Relaxed structures: amorphous SiO2/HfO2 with an oxide layer of 75% Cs and 25% Dy

Each slab has the added oxide between SiO2 below and HfO2 above. Learned potentials melted, quenched and relaxed it. DFT then relaxed only its middle, for up to 12 steps.

A slab (Cs6Dy2Hf24O102Si24), relaxed in r2SCAN:
158
Lattice="10.5 0 0 0 10.5 0 0 0 30" pbc="T T F"
O 1.267 0.123 5.157
O 2.345 2.781 5.329
O 0.49 7.967 5.262
O 6.557 0.323 5.352
O 9.202 10.196 5.398
O 3.813 0.568 5.469
O 9.549 5.747 5.65
Si 0.176 9.542 5.729
Si 2.338 1.19 5.787
O 1.743 5.409 5.815
O 5.148 8.707 5.758
O 7.135 4.186 5.975
O 4.388 4.452 6.043
Si 0.481 6.482 6.048
Si 5.132 10.328 6.015
O 7.004 6.656 6.071
Si 2.765 4.144 6.184
Si 7.849 10.387 6.283
Si 8.097 5.47 6.351
Si 6.256 7.944 6.69
Si 5.749 4.013 6.866
O 7.51 8.94 6.953
O 0.181 9.492 7.344
O 1.971 1.234 7.37
O 5.652 2.505 7.42
O 7.8 0.941 7.544
O 5.297 0.058 7.64
O 0.517 6.892 7.622
O 2.685 3.723 7.755
O 8.501 5.274 7.926
O 5.387 7.601 8.02
Si 6.307 1.23 8.192
O 5.978 4.854 8.256
Si 0.326 8.301 8.412
Si 2.272 2.344 8.5
Si 5.25 6.205 8.936
Si 9.246 6.11 9.149
O 9.45 7.774 9.128
O 1.566 8.635 9.346
O 0.023 5.173 9.372
O 1.005 2.737 9.466
O 3.736 5.864 9.456
O 3.361 1.668 9.561
O 6.596 1.396 9.717
O 6.055 6.528 10.28
Si 0.536 4.018 10.351
O 8.557 6.139 10.628
Si 3.093 5.795 10.995
Si 1.848 8.721 10.962
Si 3.489 1.03 11.109
O 1.777 4.777 11.088
Si 6.731 0.752 11.204
O 2.818 10.045 11.191
O 9.751 3.552 11.299
Si 7.1 6.014 11.376
O 2.67 7.34 11.369
O 7.462 9.895 11.46
O 5.124 0.887 11.594
O 7.029 4.36 11.552
O 0.45 8.774 11.687
O 7.515 1.982 11.952
Si 8.309 3.392 12.053
O 4.135 5.187 12.058
O 3.108 2.163 12.162
Dy 8.877 8.38 12.191
Dy 4.991 3.247 12.482
O 7.211 6.907 12.657
O 8.507 3.731 13.609
O 9.54 7.985 14.13
O 6.028 3.081 14.318
Cs 3.885 7.926 14.382
Cs 0.505 5.205 14.474
O 8.128 1.425 14.772
Si 7.579 2.973 14.8
O 10.288 10.313 15.058
Si 10.209 8.678 15.436
Si 9.503 1.117 15.672
O 10.33 2.524 15.799
O 1.144 8.063 15.915
O 7.862 3.679 16.2
Cs 7.216 6.614 16.276
Cs 2.235 0.754 16.838
O 9.334 8.302 16.751
Cs 6.119 0.246 17.032
O 9.035 0.759 17.14
O 4.716 7.783 17.062
Cs 4.414 4.326 17.222
Hf 9.437 3.395 17.596
O 9.709 5.415 17.97
Hf 0.301 7.564 18.018
O 2.118 6.712 18.353
O 0.239 2.262 18.574
Hf 3.933 7.788 18.8
O 0.362 9.424 18.836
O 8.282 2.45 18.887
O 5.588 2.521 18.941
O 2.757 2.533 19.039
O 3.072 9.568 18.958
O 7.851 9.694 19.001
Hf 9.389 0.502 19.178
O 7.177 5.662 19.184
O 4.088 5.888 19.723
O 0.154 7.026 19.979
Hf 9.028 5.78 20.119
O 5.49 8.024 20.153
O 0.381 4.486 20.303
Hf 4.217 2.378 20.367
Hf 7.046 2.525 20.44
Hf 1.229 2.616 20.365
Hf 1.977 5.878 20.39
Hf 1.766 9.686 20.456
O 0.365 0.733 20.619
Hf 6.718 9.562 20.58
O 5.64 0.761 20.679
Hf 5.925 5.915 20.653
O 2.887 0.817 21.039
O 8.203 0.76 20.976
O 5.538 3.937 20.997
O 8.055 7.423 21.012
O 2.621 7.772 20.962
O 2.805 4.008 21.052
O 8.253 4.156 21.058
O 1.632 2.42 22.638
O 6.879 2.426 22.643
O 1.624 5.924 22.642
O 6.876 5.92 22.629
O 1.625 9.414 22.644
O 6.879 9.415 22.637
O 4.157 2.418 22.837
O 9.405 2.422 22.832
O 4.15 5.92 22.83
O 9.403 5.922 22.841
O 4.154 9.418 22.832
O 9.404 9.423 22.845
Hf 3.041 0.668 23.123
Hf 8.292 0.672 23.127
Hf 3.04 4.169 23.121
Hf 8.289 4.172 23.122
Hf 3.035 7.669 23.126
Hf 8.291 7.671 23.122
Hf 0.376 2.422 24.221
Hf 5.625 2.419 24.226
Hf 0.374 5.921 24.229
Hf 5.626 5.919 24.213
Hf 0.377 9.42 24.231
Hf 5.625 9.416 24.219
O 1.669 0.671 24.594
O 6.918 0.669 24.595
O 1.669 4.173 24.594
O 4.478 4.17 24.647
O 6.919 4.176 24.594
O 1.668 7.671 24.604
O 4.478 7.669 24.646
O 6.918 7.666 24.59
O 4.478 0.667 24.65
O 9.729 0.678 24.655
O 9.727 4.17 24.651
O 9.726 7.672 24.656

A slab (Cs6Dy2Hf24O102Si24), relaxed in r2SCAN:
158
Lattice="10.5 0 0 0 10.5 0 0 0 31" pbc="T T F"
O 7.506 3.908 5.495
O 5.923 6.235 5.684
O 10.264 2.8 5.772
Si 8.931 3.667 6.281
O 4.933 3.802 6.328
Si 6.281 4.722 6.256
O 3.517 6.931 6.313
O 5.306 8.948 6.326
O 1.143 0.468 6.402
O 2.437 2.69 6.408
Si 5.055 7.336 6.55
O 4.754 1.205 6.62
O 9.44 5.187 6.591
Si 0.943 2.064 6.687
O 1.452 8.335 6.808
Si 3.985 2.627 6.957
O 1.377 5.684 7.133
Si 2.263 7.018 7.316
Si 4.836 10.209 7.285
Si 1.723 9.815 7.387
O 8.547 2.899 7.663
O 6.855 5.044 7.745
O 3.308 9.922 7.712
Si 10.419 5.594 7.812
O 5.298 7.05 8.137
O 0.447 2.175 8.257
O 3.798 2.827 8.561
O 10.167 6.987 8.588
O 5.816 10.239 8.59
Si 6.586 6.3 8.729
Si 9.658 3 8.842
O 7.691 7.498 8.794
O 1.031 9.946 8.809
O 2.628 7.058 8.897
O 10.247 4.505 8.994
O 9.029 9.953 9.177
Si 10.353 0.33 9.67
Si 8.252 8.666 9.768
O 9.57 1.787 9.951
Si 3.837 2.902 10.139
O 6 5.71 10.13
Si 10.28 6.913 10.317
Si 6.088 10.367 10.277
Si 2.654 7.719 10.369
O 5.391 2.805 10.518
O 2.808 9.314 10.526
O 3.494 4.436 10.584
O 6.954 9.053 10.627
O 7.109 1.072 10.721
O 2.881 1.684 10.654
O 8.037 3.621 10.704
O 9.319 8.105 10.836
Si 4.628 5.57 11.015
O 9.707 5.633 11.043
O 1.224 7.236 10.961
O 0.683 0.242 11.104
O 3.873 6.982 11.107
Si 2.317 0.225 11.216
Si 6.845 2.6 11.176
O 4.954 10.351 11.424
Si 8.961 4.468 11.89
O 5.095 5.135 12.49
O 7.781 5.321 12.669
O 2.826 0.175 12.758
O 6.621 2.977 12.768
O 9.882 3.584 12.773
Si 4.355 10.006 12.969
Si 6.45 4.584 13.178
O 4.207 8.502 13.495
Cs 8.282 9.306 13.536
Cs 1.887 3.167 13.877
O 5.249 0.139 14.144
O 6.242 4.759 14.746
Cs 1.919 6.954 14.847
O 6.782 7.462 14.951
Hf 5.081 8.79 15.465
Si 6.128 6.167 15.642
Cs 6.411 2.068 15.853
O 4.613 6.688 15.874
O 1.437 4.354 16.525
O 3.432 9.155 16.477
O 6.423 9.786 16.599
O 6.771 5.662 17.042
Cs 1.068 0.791 17.442
O 4.283 4.045 17.641
Cs 9.162 4.148 17.617
Hf 2.303 4.735 18.184
O 5.536 7.791 18.402
Hf 5.388 5.624 18.502
Dy 3.323 8.529 18.526
Hf 6.899 9.241 18.491
O 8.831 8.995 18.63
O 3.447 6.305 18.734
Dy 4.62 2.116 18.935
O 1.188 8.633 18.977
O 0.648 5.44 19.235
O 6.345 0.531 19.295
O 6.204 3.672 19.282
O 3.361 0.15 19.377
O 2.694 3.247 19.495
O 10.215 0.578 19.87
Hf 10.211 9.054 20.102
O 6.483 5.963 20.29
O 9.926 3.396 20.595
O 6.855 8.757 20.649
O 9.338 7.247 20.927
Hf 10.333 5.276 20.993
O 4.501 2.017 21.081
Hf 6.661 3.883 21.177
Hf 3.004 0.324 21.347
Hf 6.677 0.297 21.316
O 7.688 2.135 21.326
Hf 9.923 1.619 21.449
Hf 3.005 3.45 21.451
Hf 7.422 7.097 21.543
O 1.68 1.939 21.648
O 1.38 9.746 21.768
O 4.842 4.455 21.884
O 1.543 4.804 21.882
O 8.276 5 21.857
O 4.846 10.039 21.917
O 8.581 10.236 21.872
O 3.167 0.873 23.519
O 6.668 0.877 23.519
O 10.168 0.873 23.52
O 3.166 6.121 23.503
O 6.664 6.125 23.502
O 10.17 6.121 23.506
O 3.167 3.591 23.703
O 6.669 3.596 23.706
O 10.171 3.592 23.701
O 3.166 8.846 23.71
O 6.668 8.85 23.713
O 10.166 8.846 23.71
Hf 1.419 4.708 23.985
Hf 4.917 4.707 23.984
Hf 8.421 4.708 23.982
Hf 1.417 9.96 24.002
Hf 4.917 9.96 24.001
Hf 8.418 9.962 24.003
Hf 3.168 2.123 25.101
Hf 6.669 2.126 25.101
Hf 10.17 2.126 25.1
Hf 3.166 7.367 25.092
Hf 6.666 7.368 25.092
Hf 10.167 7.369 25.093
O 1.421 0.826 25.477
O 4.918 0.826 25.476
O 8.418 0.828 25.478
O 1.417 3.27 25.519
O 4.917 3.269 25.517
O 8.421 3.271 25.516
O 1.42 6.072 25.462
O 4.916 6.071 25.46
O 8.415 6.073 25.456
O 1.415 8.514 25.523
O 4.915 8.512 25.521
O 8.418 8.514 25.525

A slab (Cs6Dy2Hf24O102Si24), relaxed in r2SCAN:
158
Lattice="10.5 0 0 0 10.5 0 0 0 30" pbc="T T F"
O 0.204 5.249 5.117
O 2.096 7.242 5.251
O 9.776 2.42 5.372
O 7.091 1.838 5.518
O 10 7.893 5.473
O 7.37 8.236 5.456
O 4.869 7.239 5.587
O 8.949 10.359 5.581
Si 0.604 6.722 5.738
Si 8.625 1.405 6.004
Si 10.411 3.842 5.954
O 4.255 3.054 6.122
Si 3.409 7.758 6.095
Si 8.78 8.806 6.054
O 3.461 9.398 6.12
Si 6.324 7.329 6.308
Si 5.748 2.313 6.405
O 1.421 3.504 6.537
O 7.015 5.874 6.497
O 5.224 0.851 6.926
O 9.135 4.276 6.867
Si 2.862 2.906 7.044
O 2.651 1.291 7.113
Si 3.783 0.12 7.151
O 6.499 3.457 7.277
Si 7.624 4.631 7.321
O 0.657 6.54 7.355
O 8.755 1.414 7.647
O 3.221 7.095 7.573
O 8.639 8.682 7.703
O 6.136 8.044 7.772
Si 1.826 6.92 8.397
O 3.176 3.6 8.502
O 3.758 9.966 8.612
Si 7.291 8.768 8.662
O 7.843 4.937 8.885
O 7.026 10.352 8.91
O 1.594 8.375 9.11
Si 9.002 1.546 9.172
O 10.323 2.594 9.183
O 2.044 5.835 9.517
Si 2.572 9.534 9.683
Si 2.812 4.46 9.837
O 1.71 0.394 9.946
O 7.843 2.395 9.917
O 9.547 0.267 10.017
O 7.569 7.832 9.957
Si 7.884 4.009 10.232
Si 0.128 3.269 10.619
O 4.094 4.857 10.733
Dy 5.488 10.201 10.729
O 1.647 3.793 10.76
Si 0.388 0.536 10.885
O 9.369 4.254 10.957
O 3.437 9.139 10.984
O 6.559 4.114 11.131
O 0.169 1.981 11.624
Si 7.755 7.936 11.582
Si 5.146 4.305 11.892
O 9.269 8.314 11.993
O 6.672 9.06 11.983
O 0.678 10.004 12.062
O 7.497 6.5 12.257
O 4.327 3.022 12.41
O 4.711 0.5 12.56
O 5.42 5.322 13.128
Si 10.186 9.084 13.102
Dy 2.718 9.635 13.145
Cs 2.201 5.723 13.275
Si 4.163 1.76 13.493
Si 7.007 5.72 13.617
O 0.912 8.213 13.68
O 2.625 1.255 13.767
O 7.86 4.494 14.09
O 9.421 10.019 14.104
Cs 9.941 2.286 14.418
O 3.484 8.245 14.587
Cs 6.661 10.161 14.657
O 4.941 2.057 14.834
O 6.926 6.896 14.791
Cs 10.136 7.19 16.2
Si 6.813 7.129 16.404
Hf 3.449 7.744 16.436
Cs 6.942 3.072 16.607
O 5.25 7.217 16.771
O 7.537 8.54 16.824
Cs 2.918 2.055 16.922
O 2.358 6.261 17.19
O 7.462 5.922 17.262
O 2.859 9.329 17.432
O 9.401 0.082 18.401
Hf 7.894 9.317 18.672
O 6.531 0.332 18.856
O 0.552 4.497 18.956
O 8.802 7.47 18.986
O 1.54 0.686 19.234
O 6.305 4.316 19.152
Hf 2.003 5.852 19.167
O 0.829 7.747 19.194
O 6.292 7.831 19.242
Hf 7.296 6.05 19.298
Hf 2.244 9.139 19.281
O 3.434 4.721 19.812
O 3.351 7.492 19.769
Hf 10.072 0.573 20.19
O 4.099 2.147 20.199
O 9.247 2.371 20.293
O 3.878 9.985 20.389
Hf 5.668 0.774 20.515
Hf 5.085 4.074 20.629
Hf 9.932 7.491 20.645
O 9.021 9.393 20.643
Hf 10.184 4.057 20.662
O 8.826 5.631 20.652
Hf 5.031 7.949 20.733
Hf 2.563 1.115 20.876
O 0.935 6 21.148
O 5.93 6.061 21.11
O 1.215 2.541 21.236
O 1.221 9.767 21.171
O 6.357 2.502 21.256
O 6.26 9.5 21.279
O 4.995 0.779 22.841
O 10.247 0.78 22.84
O 4.995 4.279 22.842
O 10.246 4.278 22.837
O 4.996 7.778 22.838
O 10.245 7.784 22.839
O 2.275 0.783 23.034
O 7.525 0.776 23.039
O 2.274 4.282 23.036
O 7.522 4.276 23.036
O 2.273 7.784 23.031
O 7.524 7.78 23.037
Hf 1.16 2.532 23.322
Hf 6.409 2.526 23.326
Hf 1.16 6.034 23.319
Hf 6.41 6.028 23.324
Hf 1.157 9.533 23.32
Hf 6.409 9.529 23.325
Hf 3.743 0.78 24.425
Hf 8.997 0.778 24.427
Hf 3.746 4.281 24.427
Hf 8.997 4.277 24.423
Hf 3.743 7.782 24.422
Hf 8.996 7.781 24.425
O 5.04 2.529 24.799
O 10.291 2.532 24.795
O 2.6 6.034 24.846
O 5.042 6.033 24.799
O 7.852 6.028 24.848
O 10.292 6.033 24.793
O 2.593 9.533 24.85
O 5.034 9.529 24.793
O 10.287 9.533 24.795
O 2.598 2.533 24.851
O 7.85 2.529 24.853
O 7.845 9.529 24.858

A slab (Cs6Dy2Hf24O102Si24), relaxed in r2SCAN:
158
Lattice="10.5 0 0 0 10.5 0 0 0 30" pbc="T T F"
O 7.592 0.254 5.183
O 5.003 0.852 5.174
O 8.409 8.034 5.189
O 10.147 10.115 5.409
O 2.281 0.068 5.46
O 4.732 4.597 5.623
O 7.334 5.437 5.561
O 6.743 2.852 5.729
Si 8.635 9.6 5.711
Si 6.46 1.243 5.844
O 3.147 2.494 5.927
O 2.041 4.934 5.897
Si 3.574 0.929 5.972
O 9.927 5.965 5.994
Si 8.407 6.592 6.019
Si 6.264 4.363 6.179
Si 3.355 4.049 6.312
Si 0.918 10.482 6.358
Si 0.693 5.272 6.765
O 0.814 1.424 7.08
O 8.428 9.501 7.32
O 3.861 0.274 7.448
O 6.341 0.931 7.436
O 0.218 3.897 7.429
O 7.872 6.981 7.511
O 5.873 8.886 7.627
O 0.94 9.397 7.562
O 6.105 4.55 7.81
O 3.555 4.084 7.937
O 1.153 6.205 7.992
Si 7.405 8.448 8.016
Si 5.293 10.36 8.088
Si 0.314 2.493 8.171
O 9.287 2.164 8.564
Si 4.897 4.13 8.851
Si 0.657 9.358 9.172
O 4.963 2.631 9.521
O 1.116 2.371 9.601
Si 0.984 6.472 9.599
O 0.227 7.886 9.638
O 7.654 8.676 9.628
O 4.923 10.202 9.622
O 7.554 0.828 9.724
O 2.095 9.754 9.789
Si 8.431 2.173 9.885
O 9.892 10.149 9.855
O 4.96 5.19 10.053
O 0.023 5.405 10.336
Si 8.305 10.021 10.291
O 7.469 3.376 10.409
O 2.333 6.686 10.509
Si 3.531 10.026 10.459
Si 4.628 2.073 11.014
O 3.43 1.005 11.107
O 9.494 2.104 11.087
Si 0.638 2.157 11.224
O 3.919 8.699 11.3
Si 4.902 4.87 11.645
O 5.804 1.305 11.778
O 4.162 3.428 11.839
Si 3.139 7.35 11.785
Si 10.44 4.93 11.914
O 7.984 10.192 11.896
O 0.887 3.613 11.982
Si 7.625 3.685 12.018
O 1.103 1.002 12.164
O 8.889 4.606 12.304
O 4.218 6.185 12.263
O 6.353 4.679 12.355
Si 7.017 0.831 12.763
O 7.676 2.36 12.979
O 0.317 6.018 12.99
O 2.448 7.796 13.139
Cs 10.493 9.277 13.248
Cs 6.519 7.712 13.707
O 6.637 0.107 14.095
Cs 3.133 2.167 14.362
Dy 1.776 6.276 14.546
O 3.306 4.921 15.093
Cs 8.468 4.581 15.901
Cs 3.799 9.247 15.989
O 1.117 7.359 16.135
Cs 8.745 0.229 16.276
O 5.402 6.845 16.658
O 5.666 3.784 16.762
Hf 4.32 5.183 16.778
O 2.549 4.983 18.062
Dy 0.938 7.255 18.315
O 7.466 1.789 18.401
O 2.212 1.867 18.431
O 10.278 5.191 18.394
O 7.472 5.4 18.377
O 7.422 8.955 18.355
O 2.254 9.166 18.356
O 10.153 9.156 18.428
O 10.226 1.91 18.452
O 4.95 8.976 18.543
O 4.975 1.741 18.554
Hf 6.206 7.174 18.714
Hf 6.238 3.53 18.767
O 5.013 5.361 18.754
Hf 1.035 3.592 18.863
Hf 6.248 0.117 18.995
Hf 1.037 0.188 18.965
Hf 8.868 5.423 19.927
O 2.475 7.078 19.928
Hf 3.597 1.877 20.027
Hf 8.847 1.901 20.006
Hf 3.54 8.865 19.993
Hf 8.856 8.851 19.978
Hf 3.526 5.387 20.069
O 7.676 7.156 20.149
O 7.747 3.629 20.173
O 7.716 0.127 20.339
O 2.412 3.653 20.319
O 2.441 0.154 20.393
O 4.973 3.535 20.444
O 4.966 7.196 20.441
O 10.163 7.157 20.36
O 4.952 0.122 20.527
O 10.226 0.183 20.508
O 10.251 3.607 20.468
O 3.812 1.885 22.13
O 9.06 1.888 22.141
O 3.809 5.389 22.134
O 9.056 5.391 22.147
O 3.807 8.88 22.13
O 9.055 8.883 22.143
O 1.088 1.886 22.335
O 6.341 1.884 22.331
O 1.085 5.386 22.335
O 6.339 5.384 22.328
O 1.084 8.881 22.339
O 6.336 8.882 22.337
Hf 5.227 0.132 22.613
Hf 10.475 0.133 22.625
Hf 5.225 3.633 22.613
Hf 10.473 3.634 22.628
Hf 5.222 7.132 22.616
Hf 10.469 7.134 22.63
Hf 2.565 1.882 23.719
Hf 7.81 1.882 23.725
Hf 2.56 5.382 23.721
Hf 7.805 5.383 23.728
Hf 2.564 8.88 23.72
Hf 7.809 8.882 23.728
O 1.418 0.134 24.148
O 3.858 0.13 24.084
O 6.663 0.134 24.147
O 9.105 0.135 24.096
O 1.417 3.636 24.149
O 3.858 3.629 24.087
O 6.662 3.636 24.145
O 9.105 3.631 24.102
O 3.858 7.135 24.094
O 6.662 7.13 24.147
O 9.105 7.138 24.108
O 1.416 7.13 24.152

A slab (Cs6Dy2Hf24O102Si24), relaxed in r2SCAN:
158
Lattice="10.5 0 0 0 10.5 0 0 0 30" pbc="T T F"
O 1.678 7.81 5.038
O 2.26 10.498 5.271
O 1.025 2.388 5.48
O 1.518 5.007 5.536
O 9.948 6.637 5.503
O 4.038 8.484 5.69
O 7.526 5.428 5.809
Si 1.042 6.544 5.819
Si 2.509 8.99 5.796
Si 2.102 1.363 6.146
O 3.497 2.172 6.136
O 5.747 3.474 6.21
O 9.637 4.157 6.229
O 5.216 6.1 6.17
O 5.687 0.768 6.296
Si 0.705 3.779 6.255
Si 9.001 5.64 6.357
Si 6.244 4.941 6.656
Si 4.938 7.596 6.698
Si 4.978 2.168 6.75
O 6.199 8.6 6.97
O 2.074 9.091 7.348
O 1.365 6.654 7.418
Si 6.011 10.142 7.437
O 1.629 1.094 7.694
O 8.922 6.267 7.849
O 0.963 3.523 7.857
O 7.383 0.137 8.105
O 4.189 7.248 8.066
O 9.574 1.588 8.154
O 6.573 4.87 8.263
Si 1.471 7.997 8.344
O 4.911 2.234 8.393
Si 0.591 2.062 8.498
O 4.709 10.22 8.463
O 10.448 8.305 8.771
Si 8.236 1.189 8.973
Si 9.471 7.058 9.142
O 7.527 2.586 9.221
Si 4.682 1.024 9.433
Si 6.986 4.04 9.596
Si 3.846 7.152 9.639
O 2.339 7.816 9.689
O 3.754 5.579 10.001
O 10.366 5.963 9.973
O 8.322 7.629 10.145
O 8.588 0.296 10.246
O 3.366 1.416 10.293
O 5.841 0.792 10.521
O 5.707 3.853 10.537
O 8.131 4.745 10.482
O 4.766 7.908 10.694
Si 9.548 5.17 11.131
Si 0.412 2.296 11.239
Si 4.603 4.849 11.184
O 10.376 3.834 11.562
Si 8.683 0.214 11.835
Si 3.366 2.182 11.751
O 3.558 3.773 11.838
Si 8.314 7.687 11.793
Si 5.749 0.439 12.117
O 9.931 1.242 12.1
O 1.787 2.003 12.134
O 5.225 5.879 12.192
O 9.238 6.364 12.241
O 9.035 9.148 12.226
Si 5.183 7.676 12.345
Cs 2.045 9.249 12.332
O 6.888 7.638 12.465
O 5.297 9.499 12.5
O 7.322 0.73 12.585
O 4.537 1.476 12.647
O 4.01 7.65 13.434
Cs 2.204 5.405 14.189
Cs 0.285 1.177 15.114
O 0.024 3.861 15.195
Cs 7.42 3.956 15.686
Cs 4.574 8.871 16.147
Cs 9.256 8.466 16.495
O 2.465 0.547 16.857
O 2.268 2.005 17.087
Hf 0.147 4.125 17.073
O 5.397 5.557 17.064
O 2.108 4.782 17.178
O 9.429 5.722 17.197
O 5.594 2.06 17.447
Dy 4.059 3.676 17.407
O 9.638 2.345 17.639
O 7.516 7.641 18.697
O 4.034 7.512 18.794
O 0.427 10.185 18.815
Hf 2.282 0.776 18.928
Hf 5.76 6.343 18.853
O 0.382 7.495 18.89
O 4.117 10.187 18.919
O 7.557 0.138 18.992
Hf 5.645 1.049 19.122
O 0.291 4.858 19.149
O 7.454 5.028 19.059
Dy 2.216 6.181 19.138
Hf 9.47 1.106 19.214
O 4.17 4.902 19.172
Hf 9.181 6.312 19.204
O 3.673 2.247 19.413
O 0.906 2.039 19.794
O 5.982 2.56 20.42
O 9.002 2.595 20.487
Hf 4.024 8.807 20.489
Hf 0.489 8.855 20.485
Hf 7.466 8.985 20.462
O 5.813 7.777 20.607
Hf 0.335 3.676 20.689
Hf 4.174 3.695 20.705
Hf 7.466 3.898 20.668
O 2.245 7.743 20.747
O 9.159 7.811 20.702
O 2.265 10.293 20.861
O 2.249 4.635 20.989
O 5.748 10.298 21
O 9.331 10.331 20.991
O 5.739 5.029 21.123
O 9.207 5.101 21.08
O 0.498 3.873 22.715
O 3.996 3.871 22.711
O 7.498 3.871 22.713
O 0.498 9.127 22.699
O 3.998 9.121 22.7
O 7.495 9.124 22.701
O 3.997 1.148 22.895
O 7.497 1.148 22.898
O 0.497 1.152 22.896
O 0.498 6.398 22.895
O 3.998 6.395 22.906
O 7.498 6.396 22.904
Hf 2.246 0.033 23.182
Hf 5.746 0.032 23.181
Hf 9.247 0.035 23.181
Hf 2.246 5.281 23.195
Hf 5.747 5.281 23.196
Hf 9.248 5.28 23.197
Hf 0.497 2.614 24.294
Hf 3.997 2.614 24.291
Hf 7.497 2.614 24.293
Hf 0.498 7.869 24.282
Hf 3.998 7.87 24.287
Hf 7.498 7.87 24.287
O 2.247 1.464 24.713
O 5.745 1.465 24.711
O 9.247 1.465 24.715
O 2.248 3.907 24.667
O 5.746 3.907 24.666
O 9.246 3.907 24.669
O 2.243 6.72 24.717
O 5.748 6.72 24.72
O 9.251 6.721 24.716
O 2.246 9.159 24.653
O 5.745 9.161 24.654
O 9.244 9.16 24.65

A slab (Cs6Dy2Hf24O102Si24), relaxed in r2SCAN:
158
Lattice="10.5 0 0 0 10.5 0 0 0 30" pbc="T T F"
O 5.72 2.302 5.147
O 0.426 2.668 5.082
O 3.056 2.138 5.204
O 8.345 2.953 5.234
O 6.562 4.777 5.712
Si 6.883 3.196 5.842
Si 9.728 3.36 5.942
Si 4.426 1.811 5.995
Si 1.737 2.535 6.037
O 4.343 6.039 6.037
O 10.031 4.957 6.067
O 3.531 8.483 6.115
O 1.696 6.511 6.216
O 4.562 0.267 6.371
Si 3.181 6.99 6.617
O 1.871 3.975 6.806
Si 5.746 5.693 6.761
Si 0.891 5.282 6.907
O 1.403 1.349 7.114
O 6.633 6.939 7.249
Si 4.098 9.515 7.238
O 4.299 2.592 7.418
O 6.863 2.815 7.437
O 9.836 2.84 7.497
O 9.449 0.381 7.971
Si 0.095 1.511 8.069
O 5.412 4.876 8.123
O 5.341 8.984 8.127
Si 5.512 3.273 8.237
O 3.284 7.019 8.251
O 7.892 8.933 8.299
O 0.522 5.616 8.446
O 2.936 9.624 8.389
Si 6.588 8.017 8.453
Si 1.904 6.45 9.182
Si 8.601 10.109 9.151
O 0.59 1.775 9.567
O 1.353 7.888 9.609
O 5.58 3.021 9.8
O 6.351 7.294 9.847
Si 2.39 9.131 9.827
O 7.688 0.725 9.991
Cs 9.367 4.102 10.249
O 2.532 5.477 10.312
O 9.329 9.229 10.278
O 1.571 10.298 10.491
O 3.512 8.531 10.854
Si 1.548 1.38 11.007
O 1.858 3.065 11.108
Si 5.799 3.79 11.219
O 9.998 6.657 11.188
O 6.603 5.221 11.363
Si 6.489 6.88 11.381
Si 9.329 8.038 11.411
Si 7.109 1.11 11.494
Si 2.707 4.355 11.492
O 5.654 0.469 11.687
O 6.896 2.737 11.85
O 4.305 4.055 11.768
O 3.036 1.109 11.898
O 7.767 7.672 11.976
O 0.295 1.245 12.116
O 5.216 7.233 12.305
Si 3.891 8.187 12.385
O 8.252 0.668 12.571
O 9.91 9.064 12.619
Si 4.354 0.63 12.732
Si 9.801 0.22 12.868
O 2.123 4.908 12.904
O 4.15 9.543 13.21
O 2.81 7.397 13.291
Cs 8.641 5.049 13.878
Si 1.915 6.176 13.92
O 4.663 1.459 14.038
O 0.392 6.636 14.023
O 10.155 0.231 14.435
Cs 1.952 2.381 14.577
Dy 10.292 8.543 14.84
O 2.4 5.744 15.426
O 8.444 8.352 15.88
Cs 8.376 1.389 16.336
Cs 4.961 9.979 16.271
Cs 5.437 4.933 16.718
O 0.484 7.676 16.718
O 1.612 0.866 17.203
O 8.445 5.559 17.168
O 0.46 4.058 17.273
Hf 1.577 5.866 17.305
Hf 8.916 7.468 17.521
O 2.832 4.357 18.122
O 2.746 7.358 18.171
Hf 1.558 2.485 18.288
Dy 1.499 9.424 18.34
O 6.79 0.6 18.597
O 7.338 3.418 18.574
Hf 9.136 4.348 18.651
O 0.028 6.104 18.747
O 7.121 7.917 18.696
O 10.038 2.37 18.763
O 9.952 8.717 18.893
O 3.516 2.127 19.052
O 3.449 9.571 19.415
O 4.958 5.902 19.836
O 1.318 0.651 19.905
Hf 6.896 9.7 19.959
Hf 6.846 2.175 20.093
Hf 3.431 4.235 20.063
O 8.522 5.756 20.104
Hf 3.441 7.467 20.076
Hf 6.774 6.688 20.335
Hf 10.25 7.315 20.319
Hf 3.487 0.773 20.44
O 2.341 5.84 20.386
Hf 10.042 1.425 20.496
O 8.352 0.477 20.569
O 5.457 0.54 20.695
O 1.746 3.185 20.7
O 1.52 8.325 20.714
O 8.685 3.064 20.801
O 5.22 3.299 20.791
O 5.403 8.315 20.763
O 8.429 8.273 20.87
O 3.404 1.895 22.418
O 6.912 1.893 22.422
O 10.402 1.895 22.422
O 3.403 7.147 22.412
O 6.907 7.142 22.413
O 10.402 7.146 22.411
O 3.401 4.42 22.615
O 6.904 4.419 22.614
O 10.4 4.42 22.613
O 3.406 9.673 22.608
O 6.905 9.67 22.603
O 10.402 9.673 22.605
Hf 1.65 3.306 22.904
Hf 5.152 3.308 22.905
Hf 8.652 3.302 22.908
Hf 1.652 8.559 22.892
Hf 5.154 8.556 22.895
Hf 8.653 8.553 22.891
Hf 3.405 0.642 24
Hf 6.905 0.635 24.001
Hf 10.402 0.638 24.001
Hf 3.4 5.895 23.998
Hf 6.903 5.892 24
Hf 10.401 5.894 23.997
O 1.654 1.933 24.375
O 5.152 1.933 24.375
O 8.653 1.93 24.383
O 1.65 4.745 24.428
O 5.152 4.747 24.427
O 8.65 4.743 24.431
O 1.649 7.186 24.364
O 5.149 7.188 24.37
O 8.653 7.185 24.369
O 1.653 9.992 24.42
O 5.157 9.991 24.424
O 8.651 9.986 24.421
